Relaxed structures from a DFT study of C2H4 adsorbed on α-quartz SiO2(0001) with 9.7 geminal silanols per nm²

They can include metastable forms and reference structures, such as a clean host or a free molecule. Learned potentials proposed many of the starting structures, and made any amorphous part.

A slab (C2H32O84Si35), relaxed in r2SCAN+rVV10 with the first 56 atoms held:
153
Lattice="12.8783 0 0 -6.4392 11.153 0 0 0 30" pbc="T T F"
O 4.898 0.035 5
H 0.004 0.703 5.009
O 0.299 1.628 5
H 8.283 2.296 5.009
O 8.578 3.221 5
H 3.683 3.89 5.009
O 3.978 4.815 5
H -0.916 5.483 5.009
O -0.621 6.408 5
H 7.363 7.076 5.009
O 7.658 8.001 5
H 2.764 8.669 5.009
O 3.058 9.595 5
H -1.836 10.263 5.009
H 6.634 0.006 5.192
H 2.035 1.599 5.192
H 10.314 3.192 5.192
H 5.714 4.786 5.192
H 1.115 6.379 5.192
H -3.485 7.972 5.192
H 4.794 9.565 5.192
O 7.541 0.274 5.441
O 2.942 1.867 5.441
O -1.658 3.46 5.441
O 6.621 5.053 5.441
O 2.022 6.647 5.441
O -2.578 8.24 5.441
O 5.701 9.833 5.441
Si 4.106 0.968 6.098
Si -0.493 2.562 6.098
Si 7.786 4.155 6.098
Si 3.187 5.748 6.098
Si -1.413 7.341 6.098
Si 6.866 8.935 6.098
Si 2.267 10.528 6.098
O 9.677 0.513 6.697
O 5.077 2.107 6.697
O 0.478 3.7 6.697
O 8.757 5.293 6.697
O 4.157 6.887 6.697
O -0.442 8.48 6.697
O -5.042 10.073 6.697
O -0.869 1.538 7.291
O 7.41 3.131 7.291
O 2.81 4.724 7.291
O -1.789 6.317 7.291
O 6.49 7.911 7.291
O 1.891 9.504 7.291
O -2.709 11.097 7.291
Si 10.744 0.739 7.89
Si 6.144 2.333 7.89
Si 1.545 3.926 7.89
Si -3.054 5.519 7.89
Si 5.224 7.113 7.89
Si 0.625 8.706 7.89
Si -3.974 10.299 7.89
O 6.616 0.914 8.486
O 2.018 2.506 8.485
O 10.298 4.098 8.483
O 5.697 5.693 8.485
O 1.098 7.287 8.487
O -3.501 8.879 8.484
O 4.777 10.472 8.485
O 10.064 1.573 9.095
O 5.466 3.168 9.095
O 0.867 4.761 9.095
O 9.146 6.353 9.095
O 4.546 7.947 9.096
O -0.054 9.542 9.095
O -4.652 11.134 9.095
Si 1.748 1.476 9.7
Si 10.025 3.068 9.697
Si 5.426 4.662 9.699
Si 0.829 6.255 9.701
Si -3.772 7.847 9.698
Si 4.507 9.441 9.699
Si -0.091 11.036 9.701
O 4.899 0.094 10.383
O 0.296 1.685 10.376
O 8.572 3.278 10.37
O 3.974 4.87 10.373
O -0.624 6.463 10.376
O 7.653 8.055 10.372
O 3.056 9.648 10.378
O 7.492 0.119 10.819
O 2.891 1.713 10.818
O -1.712 3.305 10.817
O 6.568 4.899 10.819
O 1.972 6.493 10.82
O -2.63 8.085 10.817
O 5.651 9.679 10.817
Si 4.187 1.035 11.49
Si -0.411 2.63 11.483
Si 7.868 4.218 11.482
Si 3.268 5.807 11.486
Si -1.332 7.405 11.484
Si 6.949 8.997 11.481
Si 2.35 10.59 11.487
O 9.859 0.531 11.991
O 5.252 2.133 11.999
O 0.652 3.731 11.985
O 8.938 5.314 11.984
O 4.34 6.9 11.994
O -0.263 8.501 11.987
O -4.857 10.091 11.983
O 3.736 0.204 12.801
O -0.86 1.801 12.798
O 7.424 3.387 12.794
O 2.818 4.976 12.795
O -1.782 6.578 12.798
O 6.501 8.17 12.795
O 1.898 9.762 12.8
Si 10.771 0.894 13.283
Si 6.172 2.487 13.286
Si 1.567 4.074 13.283
Si -3.032 5.671 13.28
Si 5.251 7.266 13.284
Si 0.646 8.857 13.282
Si -3.951 10.447 13.281
O 6.912 1.234 13.994
O 2.293 2.808 13.977
O -2.291 4.421 13.992
O 5.994 6.024 14.008
O 1.38 7.606 13.998
O -3.208 9.197 13.991
O 5.073 10.799 13.997
H 6.501 0.366 14.18
H 1.879 1.942 14.162
H 10.179 3.552 14.18
H 5.58 5.161 14.209
H 0.976 6.731 14.169
H -3.617 8.329 14.181
H 4.665 9.928 14.178
O 1.556 0.182 14.291
H 8.891 1.594 14.282
O 9.845 1.791 14.29
H 4.311 3.221 14.317
O 5.269 3.392 14.305
H -0.318 4.779 14.264
O 0.637 4.97 14.291
H 7.966 6.373 14.278
O 8.921 6.567 14.288
H 3.377 7.968 14.285
O 4.328 8.177 14.282
H -1.232 9.562 14.282
O -0.278 9.758 14.289
H -5.837 11.138 14.277
H 2.562 6.498 16.262
C 3.372 5.806 16.464
H 4.373 6.222 16.49
H 2.14 4.11 16.66
C 3.143 4.519 16.683
H 3.951 3.828 16.895

A slab (C2H32O84Si35), relaxed in r2SCAN+rVV10 with the first 56 atoms held:
153
Lattice="12.8783 0 0 -6.4392 11.153 0 0 0 30" pbc="T T F"
O 4.898 0.035 5
H 0.004 0.703 5.009
O 0.299 1.628 5
H 8.283 2.296 5.009
O 8.578 3.221 5
H 3.683 3.89 5.009
O 3.978 4.815 5
H -0.916 5.483 5.009
O -0.621 6.408 5
H 7.363 7.076 5.009
O 7.658 8.001 5
H 2.764 8.669 5.009
O 3.058 9.595 5
H -1.836 10.263 5.009
H 6.634 0.006 5.192
H 2.035 1.599 5.192
H 10.314 3.192 5.192
H 5.714 4.786 5.192
H 1.115 6.379 5.192
H -3.485 7.972 5.192
H 4.794 9.565 5.192
O 7.541 0.274 5.441
O 2.942 1.867 5.441
O -1.658 3.46 5.441
O 6.621 5.053 5.441
O 2.022 6.647 5.441
O -2.578 8.24 5.441
O 5.701 9.833 5.441
Si 4.106 0.968 6.098
Si -0.493 2.562 6.098
Si 7.786 4.155 6.098
Si 3.187 5.748 6.098
Si -1.413 7.341 6.098
Si 6.866 8.935 6.098
Si 2.267 10.528 6.098
O 9.677 0.513 6.697
O 5.077 2.107 6.697
O 0.478 3.7 6.697
O 8.757 5.293 6.697
O 4.157 6.887 6.697
O -0.442 8.48 6.697
O -5.042 10.073 6.697
O -0.869 1.538 7.291
O 7.41 3.131 7.291
O 2.81 4.724 7.291
O -1.789 6.317 7.291
O 6.49 7.911 7.291
O 1.891 9.504 7.291
O -2.709 11.097 7.291
Si 10.744 0.739 7.89
Si 6.144 2.333 7.89
Si 1.545 3.926 7.89
Si -3.054 5.519 7.89
Si 5.224 7.113 7.89
Si 0.625 8.706 7.89
Si -3.974 10.299 7.89
O 6.617 0.914 8.487
O 2.018 2.506 8.484
O 10.296 4.099 8.485
O 5.696 5.694 8.486
O 1.098 7.286 8.485
O -3.501 8.878 8.482
O 4.778 10.473 8.485
O 10.066 1.573 9.096
O 5.465 3.169 9.095
O 0.867 4.761 9.095
O 9.145 6.353 9.095
O 4.546 7.948 9.096
O -0.053 9.542 9.095
O -4.652 11.133 9.095
Si 1.747 1.474 9.698
Si 10.026 3.068 9.699
Si 5.428 4.663 9.701
Si 0.828 6.256 9.7
Si -3.773 7.848 9.697
Si 4.507 9.442 9.699
Si -0.091 11.035 9.701
O 4.895 0.09 10.376
O 0.294 1.681 10.371
O 8.575 3.274 10.378
O 3.979 4.874 10.383
O -0.624 6.466 10.376
O 7.653 8.058 10.37
O 3.054 9.65 10.373
O 7.49 0.119 10.82
O 2.889 1.712 10.818
O -1.709 3.306 10.817
O 6.573 4.899 10.819
O 1.971 6.492 10.818
O -2.632 8.085 10.817
O 5.648 9.678 10.82
Si 4.187 1.031 11.484
Si -0.41 2.625 11.481
Si 7.869 4.217 11.487
Si 3.268 5.815 11.49
Si -1.331 7.41 11.483
Si 6.949 8.998 11.482
Si 2.348 10.587 11.487
O 9.858 0.527 11.994
O 5.256 2.127 11.987
O 0.662 3.718 11.983
O 8.94 5.311 11.991
O 4.332 6.913 11.999
O -0.268 8.511 11.985
O -4.86 10.093 11.985
O 3.738 0.204 12.798
O -0.858 1.797 12.795
O 7.417 3.388 12.8
O 2.816 4.984 12.801
O -1.78 6.581 12.797
O 6.505 8.166 12.794
O 1.898 9.756 12.796
Si 10.771 0.893 13.283
Si 6.165 2.484 13.282
Si 1.568 4.073 13.281
Si -3.027 5.673 13.283
Si 5.253 7.267 13.286
Si 0.647 8.853 13.283
Si -3.951 10.45 13.28
O 6.899 1.232 13.997
O 2.311 2.823 13.99
O -2.285 4.426 13.997
O 5.992 6.013 13.994
O 1.373 7.587 13.976
O -3.21 9.201 13.992
O 5.075 10.804 14.005
H 6.495 0.357 14.167
H 1.902 1.955 14.18
H 10.185 3.555 14.178
H 5.581 5.145 14.181
H 0.958 6.721 14.16
H -3.619 8.332 14.18
H 4.66 9.941 14.207
H 0.608 -0.001 14.278
O 1.562 0.193 14.289
H 8.897 1.596 14.285
O 9.848 1.803 14.283
H 4.288 3.187 14.282
O 5.242 3.383 14.289
H -0.318 4.764 14.277
O 0.636 4.961 14.29
H 7.972 6.373 14.282
O 8.925 6.57 14.29
H 3.393 8.002 14.321
O 4.351 8.172 14.306
H -1.237 9.558 14.266
O -0.282 9.748 14.292
H 8.082 0.105 16.228
C 2.454 10.573 16.447
H 3.453 10.992 16.472
H 1.225 8.877 16.663
C 2.227 9.288 16.686
H 3.035 8.603 16.915

A slab (C2H32O84Si35), relaxed in r2SCAN+rVV10 with the first 56 atoms held:
153
Lattice="12.8783 0 0 -6.4392 11.153 0 0 0 30" pbc="T T F"
O 4.898 0.035 5
H 0.004 0.703 5.009
O 0.299 1.628 5
H 8.283 2.296 5.009
O 8.578 3.221 5
H 3.683 3.89 5.009
O 3.978 4.815 5
H -0.916 5.483 5.009
O -0.621 6.408 5
H 7.363 7.076 5.009
O 7.658 8.001 5
H 2.764 8.669 5.009
O 3.058 9.595 5
H -1.836 10.263 5.009
H 6.634 0.006 5.192
H 2.035 1.599 5.192
H 10.314 3.192 5.192
H 5.714 4.786 5.192
H 1.115 6.379 5.192
H -3.485 7.972 5.192
H 4.794 9.565 5.192
O 7.541 0.274 5.441
O 2.942 1.867 5.441
O -1.658 3.46 5.441
O 6.621 5.053 5.441
O 2.022 6.647 5.441
O -2.578 8.24 5.441
O 5.701 9.833 5.441
Si 4.106 0.968 6.098
Si -0.493 2.562 6.098
Si 7.786 4.155 6.098
Si 3.187 5.748 6.098
Si -1.413 7.341 6.098
Si 6.866 8.935 6.098
Si 2.267 10.528 6.098
O 9.677 0.513 6.697
O 5.077 2.107 6.697
O 0.478 3.7 6.697
O 8.757 5.293 6.697
O 4.157 6.887 6.697
O -0.442 8.48 6.697
O -5.042 10.073 6.697
O -0.869 1.538 7.291
O 7.41 3.131 7.291
O 2.81 4.724 7.291
O -1.789 6.317 7.291
O 6.49 7.911 7.291
O 1.891 9.504 7.291
O -2.709 11.097 7.291
Si 10.744 0.739 7.89
Si 6.144 2.333 7.89
Si 1.545 3.926 7.89
Si -3.054 5.519 7.89
Si 5.224 7.113 7.89
Si 0.625 8.706 7.89
Si -3.974 10.299 7.89
O 6.617 0.914 8.487
O 2.019 2.506 8.483
O 10.295 4.098 8.483
O 5.697 5.694 8.486
O 1.097 7.286 8.485
O -3.502 8.879 8.484
O 4.778 10.472 8.484
O 10.066 1.573 9.096
O 5.465 3.169 9.095
O 0.868 4.76 9.096
O 9.146 6.353 9.095
O 4.545 7.948 9.095
O -0.052 9.542 9.095
O -4.652 11.134 9.095
Si 1.749 1.475 9.698
Si 10.026 3.068 9.698
Si 5.427 4.662 9.701
Si 0.828 6.255 9.7
Si -3.772 7.848 9.698
Si 4.508 9.442 9.699
Si -0.09 11.035 9.701
O 4.896 0.089 10.377
O 0.297 1.684 10.373
O 8.575 3.274 10.376
O 3.978 4.873 10.381
O -0.626 6.459 10.374
O 7.654 8.055 10.374
O 3.057 9.653 10.377
O 7.491 0.12 10.82
O 2.892 1.713 10.816
O -1.708 3.309 10.814
O 6.571 4.897 10.819
O 1.97 6.493 10.819
O -2.629 8.084 10.817
O 5.652 9.679 10.816
Si 4.189 1.032 11.485
Si -0.409 2.63 11.48
Si 7.869 4.215 11.486
Si 3.269 5.816 11.488
Si -1.331 7.403 11.482
Si 6.949 8.998 11.484
Si 2.349 10.591 11.488
O 9.856 0.534 11.997
O 5.259 2.127 11.989
O 0.662 3.724 11.982
O 8.939 5.311 11.989
O 4.334 6.914 11.995
O -0.259 8.496 11.983
O -4.859 10.094 11.984
O 3.737 0.207 12.799
O -0.859 1.805 12.795
O 7.42 3.386 12.799
O 2.817 4.988 12.802
O -1.781 6.577 12.798
O 6.501 8.17 12.797
O 1.896 9.759 12.797
Si 10.777 0.891 13.284
Si 6.168 2.484 13.284
Si 1.567 4.08 13.28
Si -3.03 5.671 13.282
Si 5.253 7.263 13.286
Si 0.644 8.858 13.282
Si -3.952 10.452 13.28
O 6.898 1.232 14.004
O 2.306 2.829 13.992
O -2.29 4.423 13.997
O 6.001 6.009 13.983
O 1.371 7.61 14.009
O -3.21 9.203 13.992
O 5.101 10.794 13.973
H 6.489 0.358 14.167
H 1.897 1.96 14.178
H 10.181 3.554 14.182
H 5.59 5.143 14.178
H 0.964 6.736 14.178
H -3.619 8.334 14.179
H 4.666 9.957 14.227
H 0.605 -0.001 14.27
O 1.559 0.194 14.287
H 8.912 1.569 14.316
O 9.86 1.788 14.3
H 4.291 3.191 14.283
O 5.245 3.387 14.289
H -0.316 4.776 14.278
O 0.638 4.974 14.287
H 7.968 6.374 14.277
O 8.922 6.57 14.288
H 3.384 7.981 14.306
O 4.342 8.149 14.313
H -1.249 9.563 14.254
O -0.295 9.761 14.274
H 1.479 11.087 16.329
H 1.684 9.257 16.398
C 2.139 10.238 16.467
C 3.431 10.394 16.721
H 10.321 0.223 16.792
H 4.087 9.542 16.863

A slab (C2H32O84Si35), relaxed in r2SCAN+rVV10 with the first 56 atoms held:
153
Lattice="12.8783 0 0 -6.4392 11.153 0 0 0 30" pbc="T T F"
O 4.898 0.035 5
H 0.004 0.703 5.009
O 0.299 1.628 5
H 8.283 2.296 5.009
O 8.578 3.221 5
H 3.683 3.89 5.009
O 3.978 4.815 5
H -0.916 5.483 5.009
O -0.621 6.408 5
H 7.363 7.076 5.009
O 7.658 8.001 5
H 2.764 8.669 5.009
O 3.058 9.595 5
H -1.836 10.263 5.009
H 6.634 0.006 5.192
H 2.035 1.599 5.192
H 10.314 3.192 5.192
H 5.714 4.786 5.192
H 1.115 6.379 5.192
H -3.485 7.972 5.192
H 4.794 9.565 5.192
O 7.541 0.274 5.441
O 2.942 1.867 5.441
O -1.658 3.46 5.441
O 6.621 5.053 5.441
O 2.022 6.647 5.441
O -2.578 8.24 5.441
O 5.701 9.833 5.441
Si 4.106 0.968 6.098
Si -0.493 2.562 6.098
Si 7.786 4.155 6.098
Si 3.187 5.748 6.098
Si -1.413 7.341 6.098
Si 6.866 8.935 6.098
Si 2.267 10.528 6.098
O 9.677 0.513 6.697
O 5.077 2.107 6.697
O 0.478 3.7 6.697
O 8.757 5.293 6.697
O 4.157 6.887 6.697
O -0.442 8.48 6.697
O -5.042 10.073 6.697
O -0.869 1.538 7.291
O 7.41 3.131 7.291
O 2.81 4.724 7.291
O -1.789 6.317 7.291
O 6.49 7.911 7.291
O 1.891 9.504 7.291
O -2.709 11.097 7.291
Si 10.744 0.739 7.89
Si 6.144 2.333 7.89
Si 1.545 3.926 7.89
Si -3.054 5.519 7.89
Si 5.224 7.113 7.89
Si 0.625 8.706 7.89
Si -3.974 10.299 7.89
O 6.617 0.913 8.484
O 2.017 2.506 8.485
O 10.297 4.1 8.486
O 5.697 5.693 8.484
O 1.097 7.286 8.486
O -3.503 8.879 8.485
O 4.777 10.472 8.485
O 10.067 1.575 9.096
O 5.466 3.167 9.095
O 0.867 4.761 9.096
O 9.146 6.354 9.095
O 4.546 7.947 9.096
O -0.053 9.541 9.095
O -4.652 11.134 9.095
Si 1.748 1.476 9.7
Si 10.029 3.068 9.701
Si 5.427 4.662 9.698
Si 0.827 6.255 9.7
Si -3.771 7.848 9.7
Si 4.508 9.442 9.7
Si -0.092 11.035 9.698
O 4.895 0.091 10.374
O 0.297 1.684 10.377
O 8.577 3.277 10.377
O 3.974 4.869 10.373
O -0.624 6.462 10.377
O 7.656 8.056 10.378
O 3.056 9.65 10.377
O 7.49 0.12 10.817
O 2.891 1.713 10.818
O -1.707 3.306 10.819
O 6.57 4.899 10.817
O 1.97 6.491 10.819
O -2.627 8.087 10.817
O 5.651 9.679 10.818
Si 4.189 1.032 11.484
Si -0.41 2.624 11.489
Si 7.868 4.22 11.484
Si 3.269 5.811 11.483
Si -1.33 7.405 11.485
Si 6.949 8.998 11.486
Si 2.349 10.594 11.484
O 9.857 0.536 11.987
O 5.259 2.128 11.987
O 0.659 3.716 11.997
O 8.935 5.319 11.986
O 4.34 6.906 11.985
O -0.259 8.5 11.988
O -4.86 10.094 11.99
O 3.741 0.203 12.797
O -0.863 1.792 12.798
O 7.418 3.394 12.799
O 2.823 4.982 12.797
O -1.783 6.58 12.799
O 6.497 8.172 12.8
O 1.899 9.768 12.798
Si 10.765 0.891 13.285
Si 6.168 2.486 13.281
Si 1.573 4.08 13.287
Si -3.032 5.672 13.281
Si 5.247 7.264 13.281
Si 0.65 8.861 13.282
Si -3.946 10.449 13.282
O 6.91 1.236 13.992
O 2.313 2.831 14.002
O -2.296 4.42 13.992
O 5.987 6.015 13.995
O 1.39 7.613 13.997
O -3.205 9.199 13.992
O 5.058 10.788 13.996
H 6.501 0.367 14.179
H 1.892 1.969 14.195
H 10.18 3.549 14.176
H 5.578 5.146 14.182
H 0.984 6.74 14.175
H -3.614 8.331 14.181
H 4.648 9.917 14.172
H 0.616 0.01 14.282
O 1.572 0.191 14.295
H 8.877 1.589 14.265
O 9.831 1.782 14.292
H 4.289 3.186 14.281
O 5.243 3.381 14.29
H -0.283 4.76 14.335
O 0.66 4.997 14.288
H 7.97 6.375 14.284
O 8.923 6.571 14.291
H 3.364 7.964 14.278
O 4.319 8.16 14.287
H -1.23 9.562 14.28
O -0.276 9.759 14.288
H 12.198 0.991 16.319
C -0.165 1.926 16.51
H 0.916 1.883 16.582
H 10.967 3.098 16.605
C -0.83 3.063 16.667
H -0.318 3.996 16.869
